Relaxed structures: Fm-3m NbN(100) on Fm-3m SrPo(100)

5 cells of NbN(100) on 2 of SrPo(100), with [031] along [001]; the film is strained by −2.1% and −2.1% in the plane and +1.0% along its normal. The learned potential PET-MAD placed the film on the substrate, for up to three pairs of terminations. DFT then relaxed up to 6 Å on each side of the interface, with the rest of the substrate held and the rest of the film rigid, and the same atoms of each slab alone.

The interface (30 N, 30 Nb, 12 Po and 12 Sr atoms), relaxed in r2SCAN+rVV10:
84
Lattice="4.8193 4.8193 0 -4.8193 4.8193 0 0 0 44.8" pbc="T T F"
Po -0.01 4.826 6.654
Po 4.81 4.826 6.654
Sr -2.418 2.418 6.776
Sr 2.401 2.418 6.776
Sr -0.002 0.007 10.067
Po -2.414 2.414 10.094
Po 2.405 2.414 10.094
Sr -0.001 4.826 10.067
Po 0 0 13.465
Sr -2.41 2.41 13.465
Sr 2.41 2.41 13.465
Po 0 4.819 13.465
Sr 0 0 16.872
Po -2.41 2.41 16.872
Po 2.41 2.41 16.872
Sr 0 4.819 16.872
Po -0.002 9.629 20.241
Po 0.002 4.81 20.32
Sr -2.409 7.218 20.278
Sr 2.41 7.221 20.278
Sr -0.007 9.623 23.56
Po -2.408 7.199 23.705
Po 2.404 7.212 23.705
Sr 0.002 4.788 23.821
N 0.002 4.764 26.525
N -0.881 1.848 26.664
N 2.91 3.877 26.673
N -2.911 5.643 26.671
N 0.885 7.671 26.678
Nb 1.061 2.821 26.896
Nb -1.936 3.697 26.894
Nb 1.944 5.823 26.901
Nb -1.063 6.702 26.9
Nb -0.001 9.579 26.992
Nb -0.004 4.758 28.822
Nb -1.028 1.901 28.915
Nb 2.861 3.732 28.919
Nb -2.857 5.789 28.916
Nb 1.028 7.619 28.921
N 0.901 2.831 29.095
N -1.931 3.86 29.096
N 1.927 5.658 29.098
N -0.898 6.688 29.098
N 0.002 9.581 29.072
N 0.001 4.758 31.117
N -0.987 1.864 31.193
N 2.897 3.771 31.198
N -2.893 5.748 31.197
N 0.986 7.66 31.198
Nb 0.936 2.849 31.47
Nb -1.911 3.823 31.473
Nb 1.911 5.697 31.471
Nb -0.931 6.667 31.471
Nb 0 9.585 31.476
Nb -0.966 1.863 33.568
N 0.961 2.825 33.569
N -1.93 3.789 33.569
Nb 2.889 3.791 33.568
Nb -0.002 4.754 33.568
Nb -2.894 5.718 33.568
N 1.925 5.717 33.569
N -0.966 6.681 33.569
Nb 0.962 7.646 33.568
N -0.002 9.572 33.569
N -0.962 1.865 35.743
N 2.894 3.793 35.743
N 0.002 4.757 35.743
N -2.889 5.721 35.743
N 0.966 7.648 35.743
Nb 0.965 2.83 35.956
Nb -1.927 3.794 35.956
Nb 1.929 5.722 35.956
Nb -0.963 6.686 35.956
Nb 0.001 9.577 35.956
Nb -0.961 1.86 37.888
Nb 2.894 3.788 37.888
Nb 0.003 4.752 37.888
Nb -2.889 5.716 37.888
Nb 0.967 7.644 37.888
N 0.967 2.825 38.185
N -1.924 3.789 38.185
N 1.931 5.716 38.185
N -0.96 6.68 38.185
N 0.004 9.572 38.185

The strained slab of Fm-3m NbN(100) alone (30 N and 30 Nb atoms), relaxed in r2SCAN+rVV10:
60
Lattice="4.8193 4.8193 0 -4.8193 4.8193 0 0 0 25.6" pbc="T T F"
N -0.941 1.846 6.949
N 2.915 3.773 6.945
N 0.022 4.737 6.945
N -2.869 5.702 6.946
N 0.988 7.628 6.946
Nb 0.987 2.811 7.307
Nb -1.906 3.775 7.306
Nb 1.95 5.699 7.307
Nb -0.941 6.665 7.306
Nb 0.023 9.556 7.308
Nb -0.941 1.844 9.262
Nb 2.913 3.773 9.261
Nb 0.023 4.734 9.261
Nb -2.869 5.696 9.261
Nb 0.986 7.63 9.262
N 0.988 2.806 9.462
N -1.904 3.77 9.462
N 1.95 5.701 9.463
N -0.942 6.663 9.461
N 0.021 9.555 9.464
N -0.943 1.845 11.535
N 2.914 3.772 11.534
N 0.023 4.734 11.534
N -2.867 5.699 11.533
N 0.987 7.629 11.533
Nb 0.988 2.806 11.829
Nb -1.905 3.773 11.831
Nb 1.949 5.7 11.83
Nb -0.938 6.665 11.829
Nb 0.022 9.557 11.83
Nb -0.945 1.833 13.925
N 0.982 2.796 13.926
N -1.91 3.76 13.926
Nb 2.91 3.761 13.925
Nb 0.018 4.725 13.925
Nb -2.873 5.689 13.925
N 1.946 5.687 13.926
N -0.946 6.651 13.926
Nb 0.982 7.616 13.925
N 0.018 9.543 13.926
N -0.941 1.835 16.1
N 2.914 3.763 16.1
N 0.023 4.727 16.1
N -2.869 5.691 16.1
N 0.987 7.619 16.1
Nb 0.985 2.8 16.313
Nb -1.906 3.764 16.313
Nb 1.949 5.692 16.313
Nb -0.942 6.656 16.313
Nb 0.022 9.547 16.313
Nb -0.941 1.831 18.245
Nb 2.915 3.759 18.245
Nb 0.023 4.722 18.245
Nb -2.868 5.686 18.245
Nb 0.987 7.614 18.245
N 0.988 2.795 18.542
N -1.904 3.759 18.542
N 1.952 5.687 18.542
N -0.94 6.651 18.542
N 0.024 9.542 18.542
